Crystal record: Y4Al3Zn3 (Amm2)

This crystal was modelled from Y2Ga3 (Cmcm; itself a constructed crystal) by replacing Ga by Al, then replacing 50% of the Al by Zn in an ordered pattern.

The geometry is from r2SCAN (our DFT code, 500 eV cutoff) under symmetry constraints. Single-point runs followed with the hybrid HSE06 (our DFT code). Values from PBEsol (our DFT code) and the machine-learned potential PET-MAD-S 1.6 follow a separate relaxation.

Computing times, on virtual CPUs of a shared AMD EPYC server
Method | k-points | One run
r2SCAN (our DFT code) | 8×10×10 | 4.6 min on 1 CPU
r2SCAN (VASP) | 8×10×10 | not given
PBEsol (our DFT code) | 8×10×10 | 2.5 min on 1 CPU
r2SCAN+SOC (our DFT code) | 8×10×10 | 3.3 min on 4 CPUs
HSE06 (our DFT code) | 8×10×10 | 2.8 min on 16 CPUs
PET-MAD-S 1.6 | n/a | under 1 s on 1 CPU
One run is the wall time to compute the 10-atom cell from scratch, at fixed geometry with those k-points, plus any analysis of its bands, orbitals and charges, which differs between methods.

HSE06 tends to make a metal's bands too wide and its moments too large, so a GGA is often nearer to measurement. The density of states is a broadened average over interpolated bands, and can be 20% or more from the value at the Fermi level itself.

The crystal is orthorhombic (Amm2). Its primitive cell in fractional coordinates:
a, b, c = 4.422, 3.671, 13.631 Å; α, β, γ = 82.26°, 90°, 90°
Al 0.75 0.6193 0.7614
Al 0.25 0.3816 0.2367
Al 0.75 0.5222 0.9556
Zn 0.25 0.4761 0.0478
Zn 0.75 0.3288 0.3424
Zn 0.25 0.6716 0.6569
Y 0.75 0.9275 0.1451
Y 0.25 0.072 0.8561
Y 0.75 0.2099 0.5802
Y 0.25 0.791 0.4179

Property | r2SCAN | HSE06 | PBEsol | PET-MAD-S 1.6
Formation energy (eV/atom) | −0.479 | n/a | −0.430 | −0.478
Volume per atom (Å³) | 21.93 | n/a | 21.19 | 21.91
Bulk modulus (GPa) | n/a | n/a | n/a | 60
Density of states within 0.4 eV of E_F (states/eV per atom) | 0.63 | 0.51 | 0.72 | n/a

It has no band gap in r2SCAN, and the states at the Fermi level are mainly Y d. It has none in HSE06 either.

At 0 K, PET-MAD-S 1.6 finds a vibration that is very soft or unstable. Its r2SCAN energy of mixing from Y2Al3 and Y2Zn3 in the Cmcm structure is −15 meV/atom.